Relaxed surfaces of TlLa4Ta4AlTiO20 (P21)

Miller indices refer to the conventional cell with roughly a = 7.8 Å, b = 5.6 Å, c = 18.8 Å, beta = 96.0°. A slab's termination, or an adsorbate's site, needn't be the most stable one. Unless it was free, the lattice is the bulk crystal's, which may come from another functional.

A (113) slab (6 Al, 24 La, 120 O, 24 Ta, 6 Ti and 6 Tl atoms), relaxed in r2SCAN with the first 67 atoms held:
186
Lattice="9.6517 0 0 -1.8315 23.8729 0 0 0 26.2484" pbc="T T F"
O 8.029 3.833 11.17
O -0.202 7.115 11.238
O 4.359 17.85 11.304
La 3.12 3.769 11.425
O 1.353 10.993 11.382
O 4.293 23.849 11.675
O 8.597 1.223 11.8
O 1.995 19.051 11.873
O 5.569 15.444 12.018
Ta 6.166 17.288 11.966
O 6.798 19.161 12.014
O 2.27 8.352 12.146
O 8.518 12.041 12.07
Al 4.567 13.799 12.101
La -0.385 19.076 12.091
O 3.785 1.382 12.235
O 5.454 4.543 12.215
O 7.038 8.434 12.158
Ta 3.012 10.139 12.22
O 0.977 15.798 12.206
Ti -0.093 2.914 12.273
O 0.756 4.715 12.273
Ta 1.44 6.573 12.33
O 3.68 12.088 12.286
Ta 6.129 23.29 12.299
O 0.527 21.363 12.461
O 5.385 21.521 12.54
La 2.949 21.669 12.498
O 7.991 16.769 12.643
O 3.131 5.806 12.892
Tl 7.853 5.745 13.037
La 1.349 13.005 12.996
O -1.736 22.808 13.039
O 4.714 9.684 13.062
O 1.325 2.066 13.168
La 6.266 2.281 13.217
Tl -0.218 9.559 13.154
O 6.126 13.075 13.23
O -0.958 14.226 13.414
La 2.952 17.594 13.583
O 3.619 14.254 13.714
Ta -0.218 15.981 13.772
O 5.447 17.673 13.801
O 8.558 3.066 13.895
O 3.789 3.375 13.894
O 5.438 6.974 13.893
Ta 6.158 8.698 13.902
Ti 7.768 12.425 13.873
Al 3.116 1.548 14.036
Ta 4.603 5.148 13.992
O 0.696 7.002 13.99
O 2.339 10.595 13.996
O 0.549 17.811 14.017
O 7.462 0.077 14.052
O 3.583 19.887 14.058
O -1.188 20.137 14.131
O 7.005 10.711 14.24
La 6.061 19.988 14.244
Ta -0.305 21.94 14.159
O 0.685 23.596 14.167
La 4.62 11.628 14.647
O -0.009 11.812 14.587
O 4.869 1.035 14.732
O 6.29 4.318 14.8
O 7.845 8.196 14.944
O 1.2 15.053 14.866
La -0.039 0.972 14.987
Tl 2.275 13.032 7.141
O -0.579 20.441 7.052
O 4.694 13.77 7.824
O -0.038 2.961 7.911
O -1.107 17.585 7.894
La 6.333 6.328 8.166
O 3.975 7.691 8.154
Tl 0.807 8.924 8.235
O 5.318 11.055 8.217
O 2.238 4.381 8.324
Ta -0.273 19.253 8.305
O 5.273 21.939 8.389
O 0.836 11.351 8.635
O 2.098 14.809 8.645
La 3.006 21.895 8.615
O 8.44 7.16 8.659
O 6.922 14.789 8.704
La 8.046 0.064 8.833
Ta 1.452 2.316 8.752
O 7.029 4.416 8.778
Ta 6.04 12.934 8.762
O 5.652 0.302 8.885
O 0.909 0.531 8.937
Ti 3.096 5.876 8.908
Ta 4.71 9.384 8.877
Al 7.883 16.331 8.937
O 4.364 18.753 8.905
O 1.568 19.574 8.867
O 7.863 12.333 9.348
O 6.284 8.633 9.358
La 4.303 15.696 9.383
O 3.279 1.899 9.522
La 9.25 4.927 9.557
O 4.552 5.16 9.594
O -1.207 19.817 9.811
O -0.439 15.749 9.9
O 2.213 17.006 9.878
La 6.001 20.29 10.009
O 8.806 9.663 10.107
O 6.722 17.067 10.089
Ta 2.925 18.714 10.129
Ta -0.125 11.564 10.173
Ti 1.359 15.152 10.234
O 2.063 6.113 10.321
O 3.781 9.797 10.35
O 3.594 20.737 10.425
O 1.851 23.092 10.41
Ta 4.773 0.95 10.462
O 0.965 2.872 10.453
O 6.892 6.259 10.49
Ta 7.924 7.967 10.512
O 5.476 13.264 10.47
O 6.962 22.693 10.526
O 5.646 2.63 10.599
Al 6.356 4.363 10.567
O 0.509 13.425 10.649
O 3.185 14.614 11.04
La 7.799 14.241 11.203
La -0.238 23.723 11.323
O 3.593 22.275 15.216
O 1.059 21.03 15.279
Al 1.292 11.04 15.539
O -1.181 16.277 15.454
O 5.204 9.269 15.591
O 2.462 12.565 15.594
Ta 3.048 14.45 15.629
La 6.116 16.171 15.619
O 2.299 1.933 15.684
O 3.883 5.53 15.728
O 0.723 9.248 15.665
O 7.513 13.086 15.714
O 3.733 16.363 15.675
O -1.383 22.357 15.676
Ta -0.262 7.336 15.814
O 7.163 1.958 15.868
O 8.649 5.644 15.892
Ta 2.913 20.657 15.902
Ti 6.233 0.148 15.955
Ta 7.734 3.746 16.138
O 2.228 18.7 16.087
La -0.133 18.809 16.067
O 4.865 14 16.183
O 4.776 19.95 16.345
O 7.025 18.483 16.497
O -0.13 3.102 16.64
La 8.146 10.346 16.674
O 6.025 23.31 16.662
O 1.492 6.921 16.862
O 5.405 11.58 17.024
La -0.099 15.022 17.157
O 0.56 0.638 17.289
Ta 2.862 5.705 17.281
O 0.727 11.076 17.286
Ta 6.53 13.23 17.277
O 5.246 0.242 17.411
Ta 1.586 2.275 17.352
Ti 5.074 9.764 17.402
O 2.267 14.902 17.359
Al 7.527 22.609 17.372
O 8.906 8.13 17.481
La 1.101 23.092 17.482
O 6.973 15.051 17.606
O 2.512 21.081 17.632
O 6.905 4.182 17.665
O 0.487 17.103 17.656
La 2.808 17.272 17.728
Ta 5.915 19.44 17.69
O 2.157 4.111 17.921
La 1.415 9.074 18.117
O 6.678 21.038 18.131
O 6.553 9.297 18.157
O -0.634 22.145 18.23
O 3.531 9.57 18.257
O 7.729 12.346 18.3
O 2.798 1.47 18.5
O 3.856 6.493 18.526
O 4.848 18.271 18.662
Tl 6.582 6.47 18.763
Tl 5.289 2.101 18.896

A (10-1) slab (8 Al, 32 La, 160 O, 32 Ta, 8 Ti and 8 Tl atoms), relaxed in r2SCAN with the first 116 atoms held:
248
Lattice="11.0444 0 0 0 19.6791 0 0 0 30.7278" pbc="T T F"
O 1.146 12.214 12.035
O 6.668 12.214 12.035
O 5.418 0.32 12.058
O 10.94 0.32 12.058
Ti 0.045 13.884 12.135
Ti 5.567 13.884 12.135
O 4.301 7.598 12.185
O 9.823 7.598 12.185
O 1.463 7.2 12.288
O 6.985 7.2 12.288
O 4.169 15.253 12.502
O 9.691 15.253 12.502
O 1.586 14.91 12.609
O 7.108 14.91 12.609
La 5.51 2.698 12.858
La 11.032 2.698 12.858
O 3.001 2.975 12.854
O 8.523 2.975 12.854
La 5.516 9.574 12.888
La 11.039 9.574 12.888
Ta 2.873 16.66 13.017
Ta 8.395 16.66 13.017
O 3.112 10.713 13.286
O 8.634 10.713 13.286
O 1.378 17.877 13.432
O 6.9 17.877 13.432
O 4.152 17.955 13.439
O 9.674 17.955 13.439
O 5.207 5.388 13.654
O 10.729 5.388 13.654
Ta 0.096 19.265 13.856
Ta 5.619 19.265 13.856
La 2.952 6.789 14.111
La 8.474 6.789 14.111
O 5.265 13.301 14.128
O 10.787 13.301 14.128
La 2.858 13.351 14.119
La 8.38 13.351 14.119
O 1.396 1 14.21
O 6.918 1 14.21
O 4.291 1.054 14.434
O 9.814 1.054 14.434
O 1.51 8.755 14.617
O 7.032 8.755 14.617
Al 2.798 2.241 14.764
Al 8.321 2.241 14.764
O 4.19 8.753 14.849
O 9.712 8.753 14.849
O 1.338 3.487 14.943
O 6.86 3.487 14.943
Tl 0.08 15.842 14.905
O 2.833 15.815 14.88
Tl 5.602 15.842 14.905
O 8.355 15.815 14.88
Ta 2.79 10.152 15.183
Ta 8.312 10.152 15.183
O 4.151 3.469 15.372
O 9.673 3.469 15.372
O 1.39 11.469 15.355
O 6.912 11.469 15.355
Ta 0.029 4.785 15.544
Ta 5.551 4.785 15.544
O 4.099 11.451 15.785
O 9.621 11.451 15.785
O 0.072 18.801 15.848
Tl 2.841 18.774 15.823
O 5.594 18.801 15.848
Tl 8.363 18.774 15.823
O 1.429 6.185 15.879
O 6.951 6.185 15.879
Al 0.037 12.697 15.964
Al 5.56 12.697 15.964
O 4.271 6.182 16.111
O 9.794 6.182 16.111
O 1.53 13.884 16.294
O 7.052 13.884 16.294
O 4.157 13.937 16.518
O 9.68 13.937 16.518
La 0.097 1.587 16.609
O 2.504 1.636 16.6
La 5.619 1.587 16.609
O 8.026 1.636 16.6
La 0.19 8.148 16.616
La 5.713 8.148 16.616
Ta 2.857 15.351 16.872
Ta 8.38 15.351 16.872
O 2.446 9.549 17.074
O 7.968 9.549 17.074
O 1.391 16.661 17.288
O 4.139 16.739 17.296
O 6.913 16.661 17.288
O 9.661 16.739 17.296
O 0.351 4.224 17.442
O 5.873 4.224 17.442
Ta 0.111 17.956 17.711
Ta 5.634 17.956 17.711
La 2.755 5.363 17.839
La 8.278 5.363 17.839
O 0.24 11.963 17.874
O 5.762 11.963 17.874
La 2.749 12.239 17.87
La 8.271 12.239 17.87
O 4.347 0.027 18.119
O 9.87 0.027 18.119
O 1.408 19.364 18.226
O 6.93 19.364 18.226
O 4.224 7.737 18.44
O 9.746 7.737 18.44
O 1.539 7.34 18.543
O 7.062 7.34 18.543
Ti 2.806 1.054 18.593
Ti 8.328 1.054 18.593
O 3.907 2.723 18.693
O 9.43 2.723 18.693
O 2.657 14.617 18.669
O 8.179 14.617 18.669
O 0.273 5.905 7.343
O 5.795 5.905 7.343
Tl 2.769 1.57 7.785
Tl 8.292 1.57 7.785
O 0.539 9.243 7.991
O 6.062 9.243 7.991
O 5.311 13.571 8.118
O 10.833 13.571 8.118
Ta 5.377 7.494 8.164
Ta 10.899 7.494 8.164
O 3.561 7.614 8.278
O 9.083 7.614 8.278
O 0.117 1.664 8.439
O 5.639 1.664 8.439
O 1.527 16.214 8.706
O 7.049 16.214 8.706
Al 0.051 15.2 8.766
Al 5.573 15.2 8.766
La 0.209 4.029 9.002
La 5.731 4.029 9.002
La 0.146 11.492 8.979
La 5.668 11.492 8.979
O 4.118 16.213 8.95
O 9.64 16.213 8.95
O 2.454 3.684 9.09
O 7.976 3.684 9.09
Ta 2.782 17.653 9.382
Ta 8.304 17.653 9.382
O 1.388 18.997 9.427
O 6.91 18.997 9.427
O 4.105 19.063 9.505
O 9.627 19.063 9.505
O 2.376 12.123 9.578
O 7.898 12.123 9.578
O 0.342 6.907 9.912
O 5.864 6.907 9.912
Ta 0.092 0.655 10.025
Ta 5.614 0.655 10.025
La 2.799 14.491 10.275
La 8.321 14.491 10.275
La 2.735 7.905 10.409
La 8.257 7.905 10.409
O 0.301 14.458 10.405
O 5.824 14.458 10.405
O 4.41 2.344 10.596
O 9.932 2.344 10.596
O 4.186 10.137 10.685
O 9.708 10.137 10.685
O 1.503 1.863 10.772
O 7.025 1.863 10.772
Ti 2.8 3.228 10.966
Ti 8.322 3.228 10.966
O 4.003 5.099 11
O 9.525 5.099 11
O 1.486 9.805 10.968
O 7.008 9.805 10.968
O 2.634 17.026 11.098
O 8.156 17.026 11.098
O 1.09 4.506 11.344
O 6.612 4.506 11.344
Ta 2.733 11.256 11.281
Ta 8.256 11.256 11.281
O 3.899 12.833 11.661
O 9.421 12.833 11.661
Ta 5.488 6.019 11.792
Ta 11.01 6.019 11.792
Ta 2.727 8.918 18.936
Ta 8.249 8.918 18.936
O 1.138 2.105 19.067
O 6.66 2.105 19.067
Ta 5.494 3.681 19.447
Ta 11.017 3.681 19.447
O 3.851 10.431 19.384
O 9.373 10.431 19.384
O 5.395 17.59 19.63
O 10.917 17.59 19.63
O 1.242 9.839 19.728
O 6.764 9.839 19.728
O 4.247 5.133 19.76
O 9.769 5.133 19.76
Ti 0.039 11.71 19.761
Ti 5.561 11.71 19.761
O 1.425 4.801 20.042
O 6.947 4.801 20.042
O 4.264 13.074 19.956
O 9.786 13.074 19.956
O 1.649 12.593 20.132
O 7.171 12.593 20.132
O 3.063 0.48 20.323
O 8.585 0.48 20.323
La 5.496 7.032 20.319
La 11.018 7.032 20.319
La 0.037 0.446 20.453
La 5.56 0.446 20.453
Ta 2.853 14.283 20.703
Ta 8.375 14.283 20.703
O 3.103 8.03 20.815
O 8.625 8.03 20.815
O 5.137 2.815 21.15
O 10.659 2.815 21.15
O 1.344 15.554 21.223
O 6.866 15.554 21.223
O 4.149 15.62 21.301
O 9.672 15.62 21.301
Ta 0.021 16.964 21.346
Ta 5.543 16.964 21.346
O 5.215 11.254 21.638
O 10.737 11.254 21.638
La 2.907 3.445 21.749
La 8.43 3.445 21.749
La 2.97 10.908 21.726
La 8.492 10.908 21.726
O 1.357 18.404 21.778
O 6.879 18.404 21.778
O 4.288 18.403 22.021
O 9.81 18.403 22.021
Al 2.812 19.416 21.961
Al 8.334 19.416 21.961
O 2.878 13.273 22.289
O 8.4 13.273 22.289
O 0.8 7.324 22.45
O 6.322 7.324 22.45
O 2.55 1.366 22.61
O 8.072 1.366 22.61
Ta 2.616 7.443 22.564
Ta 8.138 7.443 22.564
O 3.301 5.695 22.737
O 8.823 5.695 22.737
Tl 0.008 13.368 22.943
Tl 5.531 13.368 22.943
O 3.034 9.033 23.385
O 8.556 9.033 23.385

A (101) slab (4 Al, 16 La, 80 O, 16 Ta, 4 Ti and 4 Tl atoms), relaxed in r2SCAN with the first 48 atoms held:
124
Lattice="5.5222 0 0 0 21.2436 0 0 0 29.512" pbc="T T F"
O 1.39 13.428 12.243
O 2.657 17.998 12.335
Ta 0.096 0.304 12.641
O 4.099 13.721 12.558
O 4.301 8.452 12.766
O 2.504 3.696 13.113
O 1.463 8.246 13.121
Ta 2.79 12.38 13.058
La 0.097 3.668 13.155
O 1.378 20.27 13.33
O 4.152 20.33 13.28
La 2.749 15.758 13.463
Ta 5.508 7.091 13.593
O 1.51 10.995 13.653
O 0.24 15.567 13.662
O 3.907 5.949 13.812
O 4.19 11.159 13.818
Ta 2.873 19.119 13.904
O 0.072 1.394 14.372
Tl 2.841 1.358 14.374
O 1.068 5.744 14.473
O 4.169 17.763 14.542
La 2.952 9.253 14.696
O 2.446 13.301 14.816
Ti 2.806 4.704 14.928
O 1.586 17.599 14.861
O 4.347 3.645 15.325
Ti 0.045 16.54 15.258
O 5.207 7.943 15.37
La 0.19 11.99 15.491
O 1.408 3.48 15.644
O 3.829 15.499 15.714
O 2.833 19.85 15.814
Tl 0.08 19.886 15.813
Ta 0.111 2.124 16.282
O 1.429 10.085 16.368
O 1.146 15.295 16.374
O 3.001 5.677 16.524
O 4.271 10.248 16.533
Ta 2.747 14.153 16.593
La 5.51 5.485 16.723
O 1.391 0.913 16.906
O 4.139 0.974 16.856
La 2.858 17.575 17.031
Ta 0.029 8.863 17.128
O 4.224 12.997 17.065
O 5.265 17.547 17.073
O 1.539 12.791 17.42
Tl 0.641 15.967 7.599
O 0.97 13.631 7.818
O 2.203 9.617 7.895
O 4.185 20.148 8.04
Ti 2.846 0.082 8.128
O 1.116 21.006 8.388
O 5.426 3.927 8.529
La 0.439 8.18 8.627
O 3.714 12.053 8.658
Ti 5.481 12.683 8.887
O 2.763 15.969 8.943
O 3.235 1.483 9.01
O 1.483 6.32 9.412
Ta 2.805 10.404 9.446
Ta 5.499 19.506 9.425
O 4.385 6.579 9.575
O 1.491 18.44 9.566
La 0.127 1.976 9.718
O 1.133 11.577 9.749
O 4.461 9.529 9.785
Ta 0.04 5.128 9.94
O 4.246 18.278 9.941
La 2.674 13.848 10.082
O 5.184 13.907 10.174
O 1.734 9.023 10.437
Ta 2.746 17.07 10.47
O 1.406 3.699 10.703
O 5.418 20.711 10.814
O 4.204 4.04 10.986
O 1.386 15.843 11.221
O 3.192 11.451 11.345
La 2.751 6.913 11.395
O 4.041 15.936 11.369
Al 2.838 2.934 11.557
O 1.446 1.449 11.846
O 4.284 1.686 11.905
O 0.383 6.038 11.916
La 0.046 10.281 11.882
Al 5.49 14.786 11.88
Ta 2.887 20.918 17.495
O 1.375 7.554 17.604
O 5.398 3.152 17.853
O 4.203 7.748 17.92
O 1.54 19.538 18.085
La 2.637 10.883 18.287
O 3.252 15.275 18.26
O 4.073 19.514 18.302
Al 2.792 6.432 18.366
O 1.347 5.182 18.743
Al 0.153 18.548 18.656
La 5.485 14.264 18.796
O 4.205 5.328 18.945
O 0.337 9.832 18.907
O 1.39 16.908 18.995
O 2.777 0.475 19.28
Ta 0.004 4.141 19.734
O 1.215 12.116 19.906
O 2.531 7.205 20.035
La 0.243 7.386 20.064
Ta 2.612 15.891 20.13
O 0.327 19.022 20.362
O 1.259 2.76 20.481
O 3.727 11.301 20.475
O 4.175 2.918 20.634
O 3.89 14.44 20.57
Ta 2.756 1.727 20.667
La 2.385 19.526 20.671
Ta 5.513 10.836 20.823
O 1.282 14.824 20.892
O 3.196 17.31 21.101
O 0.184 5.294 21.195
O 0.14 9.167 21.547
La 2.424 12.921 21.711
Tl 2.824 5.557 21.819
O 2.632 0.447 21.95
O 0.439 11.842 22.336

A (211) slab (8 Al, 32 La, 160 O, 32 Ta, 8 Ti and 8 Tl atoms), relaxed in r2SCAN with the first 113 atoms held:
248
Lattice="13.5882 0 0 3.3105 19.3946 0 0 0 29.6155" pbc="T T F"
O 14.851 13.576 12.143
Tl 9.978 19.105 12.148
O 2.01 5.779 12.186
O 13.315 9.938 12.225
Ta 6.541 19.229 12.152
O 4.356 4.163 12.325
Ta 13.388 19.295 12.272
O 11.316 4.161 12.542
O 6.62 10.06 12.451
O 7.518 13.454 12.516
O 5.434 17.648 12.453
Ta 12.346 8.272 12.666
Ta 5.584 8.363 12.66
O 9.897 11.707 12.705
O 12.375 17.642 12.683
O 13.613 2.751 12.826
O 4.619 6.685 12.753
O 6.665 2.721 12.911
La 8.955 9.484 12.927
O 3.25 11.837 12.898
O 10.073 14.43 12.966
Al 4.386 16.105 13.029
La 2.017 9.686 13.119
Ti 11.204 16.08 13.069
La 7.722 16.17 13.063
La 14.632 16.238 13.053
O 2.195 1.05 13.247
O 11.39 6.669 13.194
O 9.029 1.036 13.323
La 13.508 5.176 13.467
Ti 3.255 5.318 13.515
Al 10.084 5.295 13.547
La 6.652 5.212 13.58
La 12.205 11.669 13.629
La 5.586 11.928 13.6
O 3.411 14.553 13.62
O 14.677 18.689 13.59
O 4.312 9.375 13.707
O 7.749 18.668 13.704
O 11.266 9.436 13.894
Ta 8.97 13.051 13.858
Ta 15.727 13.13 13.901
O 8.848 3.893 14.049
O 13.782 7.927 14.035
O 9.866 16.969 14.106
O 2.086 3.978 14.217
O 3.196 17.07 14.211
O 14.531 11.556 14.252
Ta 0.962 2.082 14.388
O 6.443 7.853 14.414
O 5.751 15.78 14.391
Ta 7.834 2.153 14.491
Tl 4.424 2.282 14.476
O 8.861 6.451 14.482
O 7.842 11.608 14.477
O 12.132 15.561 14.619
O 6.786 0.563 14.841
O 13.52 0.574 14.779
O 14.555 14.35 14.849
O 2.595 6.645 14.861
O 4.709 4.899 14.968
O 8.177 14.413 14.985
O 11.109 4.973 15.3
O 8.826 9.132 15.339
O 10.362 12.77 15.257
Tl 5.489 18.299 15.262
Ta 15.641 18.423 15.266
O 13.456 3.357 15.439
Ta 8.9 18.489 15.386
O 2.132 9.254 15.566
O 3.029 12.648 15.631
O 14.534 16.842 15.567
O 6.827 3.355 15.656
Ta 7.857 7.466 15.78
Ta 14.684 7.557 15.774
O 5.409 10.901 15.819
O 7.887 16.836 15.797
O 9.124 1.945 15.941
O 13.719 5.879 15.867
O 2.177 1.915 16.025
La 4.467 8.678 16.041
O 12.35 11.031 16.013
O 5.584 13.624 16.08
Al 13.486 15.298 16.143
La 11.116 8.88 16.234
Ti 6.715 15.273 16.184
La 3.234 15.364 16.177
La 10.143 15.431 16.167
O 6.901 5.863 16.308
O 4.541 0.229 16.437
O 11.295 0.244 16.361
La 9.02 4.37 16.581
Ti 12.355 4.511 16.629
La 2.164 4.406 16.695
Al 5.596 4.488 16.661
La 7.717 10.862 16.744
La 14.686 11.122 16.715
O 12.511 13.747 16.734
O 10.188 17.883 16.704
O 13.412 8.569 16.821
O 3.26 17.862 16.819
O 6.778 8.63 17.008
Ta 4.482 12.245 16.972
Ta 11.239 12.324 17.015
O 9.293 7.12 17.15
O 4.359 3.087 17.163
O 5.378 16.163 17.22
O 11.186 3.171 17.332
O 12.296 16.264 17.326
O 10.042 10.75 17.366
Ta 10.062 1.276 17.502
O 1.955 7.047 17.528
O 14.851 14.974 17.505
O 3.308 4.057 7.055
O 1.815 1.714 8.195
O 14.903 9.358 8.227
O 4.148 7.877 8.35
Ta 2.82 3.447 8.596
O 11.591 8.414 8.602
O 8.437 9.547 8.845
La 6.107 9.078 9.011
O 4.028 10.488 9.044
O 3.361 18.161 9.005
Tl 9.004 1.925 9.234
Ta 2.807 8.916 9.194
Ta 0.817 0.579 9.282
O 1.967 4.857 9.447
O 6.523 6.859 9.46
Ta 10.104 8.971 9.483
O 14.52 12.531 9.491
O 12.122 14.303 9.451
O 4.394 3.433 9.633
O 7.304 15.429 9.583
O 9.282 7.08 9.669
La 13.306 10.125 9.748
O 10.873 10.778 9.692
O 14.662 15.584 9.693
O 8.139 12.899 9.808
O 11.221 3.618 9.898
O 2.173 7.346 10.128
Al 8.516 16.557 10.068
La 5.384 16.871 10.15
La 12.351 16.856 10.097
Ti 15.742 16.971 10.083
O 13.402 1.69 10.201
O 6.812 1.983 10.228
La 4.37 6.098 10.292
La 3.088 12.05 10.428
La 10.374 12.875 10.428
O 5.451 19.341 10.394
La 11.169 5.886 10.539
O 12.433 19.123 10.548
Ta 13.576 13.755 10.554
O 10.079 16.29 10.585
Al 1.09 5.99 10.668
Ti 7.849 6.316 10.667
O 2.036 10.06 10.743
O 5.423 12.573 10.709
Ta 6.817 13.717 10.765
O 4.757 8.525 10.914
O 7.561 17.727 10.879
O 6.576 4.758 11.027
O 13.354 4.756 10.971
O 14.589 17.852 11.03
Ta 5.658 2.968 11.221
O 13.252 7.318 11.206
O 12.495 12.433 11.323
O 3.291 16.349 11.35
Ta 12.167 2.972 11.37
O 10.725 8.64 11.361
O 4.411 1.2 11.555
O 11.181 1.355 11.618
O 5.683 15.213 11.639
O 9.193 5.583 11.85
O 12.706 15.32 11.787
O 7.335 7.534 11.94
O 3.342 10.793 17.543
Ta 3.325 1.324 17.571
O 4.212 5.519 17.647
O 7.667 14.779 17.623
O 9.979 13.573 17.685
O 3.707 13.708 17.913
O 5.592 19.207 17.916
O 10.862 5.416 17.988
O 12.328 19.214 18.005
O 13.567 4.357 18.21
O 8.978 2.729 18.427
O 4.32 8.308 18.418
Ta 11.197 17.482 18.442
O 6.628 4.043 18.499
O 5.678 11.899 18.487
Ta 4.394 17.632 18.489
O 10.06 15.911 18.629
O 2.193 2.636 18.662
O 11.14 8.522 18.657
O 12.083 11.969 18.701
O 14.501 10.108 18.867
Tl 14.603 17.324 18.899
Ta 10.217 6.946 19.04
O 8.109 12.388 18.994
O 14.701 12.635 19.029
Al 8.909 14.273 19
O 3.432 16.096 18.983
Ta 3.29 6.842 19.065
O 9.693 18.658 19.063
O 4.46 1.213 19.157
O 11.148 1.348 19.186
Ti 15.617 14.246 19.262
Al 1.132 3.825 19.366
La 13.464 8.205 19.398
La 4.543 3.89 19.567
La 6.498 7.956 19.577
La 12.219 14.475 19.612
O 3.437 18.787 19.591
La 10.929 3.77 19.691
O 2.247 5.088 19.7
La 5.256 14.485 19.653
Ti 7.68 3.009 19.791
O 5.845 17.177 19.833
Tl 13.375 1.435 19.906
O 8.564 7.028 19.865
La 3.172 10.247 19.892
La 10.315 11.194 20.03
Ta 6.811 11.416 20.074
O 12.038 17.161 20.061
O 4.777 6.32 20.161
O 2.247 7.965 20.165
O 8.165 10.076 20.247
O 14.402 15.139 20.189
Ta 5.91 0.576 20.258
O 7.78 1.08 20.308
O 11.416 6.25 20.296
Ta 13.71 11.448 20.341
O 10.027 13.573 20.322
O 7.953 15.348 20.266
O 5.512 9.971 20.378
O 3.405 13.745 20.428
O 12.465 9.979 20.594
O 8.857 3.896 20.725
O 5.964 2.574 20.767
Ta 7.387 17.03 20.912
O 12.672 12.758 21.149
Tl 13.045 19.221 21.133
O 6.526 12.741 21.289
O 15.156 11 21.374
O 8.382 18.693 21.399
Tl 8.562 13.976 22.399
O 6.75 16.503 22.438
